Relaxed structures: Bi4Se3O4

In Bi4Se3O4, a fraction x of the Bi atoms was replaced by As. Every composition used one cell of 11 atoms with 4 of these sites, and the atoms and the lattice relaxed.

Bi4Se3O4 (Amm2), relaxed in PBEsol (VASP):
{"group": "Amm2", "cell": {"a": 8.303, "b": 3.915, "c": 13.132}, "sites": [["Bi", "2a", 0, 0, 0.9982], ["Bi", "2b", 0.5, 0, 0.014], ["Bi", "4c", 0.2338, 0, 0.689], ["O", "2a", 0, 0, 0.5837], ["O", "2b", 0.5, 0, 0.6139], ["O", "4c", 0.2407, 0, 0.0862], ["Se", "2a", 0, 0, 0.3016], ["Se", "4c", 0.3502, 0, 0.3545]]}

Bi3AsSe3O4 (Amm2), unstable to distortion according to a learned potential, relaxed in PBEsol (VASP):
{"group": "Amm2", "cell": {"a": 8.115, "b": 3.841, "c": 13.29}, "sites": [["As", "2a", 0, 0, 0.0186], ["Bi", "2b", 0.5, 0, 0.0086], ["Bi", "4c", 0.2269, 0, 0.6903], ["O", "2a", 0, 0, 0.5749], ["O", "2b", 0.5, 0, 0.6105], ["O", "4c", 0.2149, 0, 0.0833], ["Se", "2a", 0, 0, 0.2981], ["Se", "4c", 0.3464, 0, 0.3564]]}

Bi2As2Se3O4 (Amm2), unstable to distortion according to a learned potential, relaxed in PBEsol (VASP):
{"group": "Amm2", "cell": {"a": 8.07, "b": 3.707, "c": 12.952}, "sites": [["As", "2a", 0, 0, 0.0145], ["As", "2b", 0.5, 0, 0.0056], ["Bi", "4c", 0.236, 0, 0.6878], ["O", "2a", 0, 0, 0.5775], ["O", "2b", 0.5, 0, 0.5992], ["O", "4c", 0.2234, 0, 0.0786], ["Se", "2a", 0, 0, 0.3008], ["Se", "4c", 0.3468, 0, 0.3702]]}

BiAs3Se3O4 (Amm2), unstable to distortion according to a learned potential, relaxed in PBEsol (VASP):
{"group": "Amm2", "cell": {"a": 7.939, "b": 3.591, "c": 12.749}, "sites": [["As", "2b", 0.5, 0, 0.0393], ["As", "4c", 0.2361, 0, 0.693], ["Bi", "2a", 0, 0, 0.9908], ["O", "2a", 0, 0, 0.5866], ["O", "2b", 0.5, 0, 0.6177], ["O", "4c", 0.2653, 0, 0.0911], ["Se", "2a", 0, 0, 0.2842], ["Se", "4c", 0.3482, 0, 0.342]]}

As4Se3O4 (Amm2), unstable to distortion according to a learned potential, relaxed in PBEsol (VASP):
{"group": "Amm2", "cell": {"a": 7.887, "b": 3.473, "c": 12.698}, "sites": [["As", "2a", 0, 0, 0.0152], ["As", "2b", 0.5, 0, 0.036], ["As", "4c", 0.2291, 0, 0.6949], ["O", "2a", 0, 0, 0.5802], ["O", "2b", 0.5, 0, 0.6156], ["O", "4c", 0.2452, 0, 0.0819], ["Se", "2a", 0, 0, 0.2874], ["Se", "4c", 0.3483, 0, 0.3414]]}
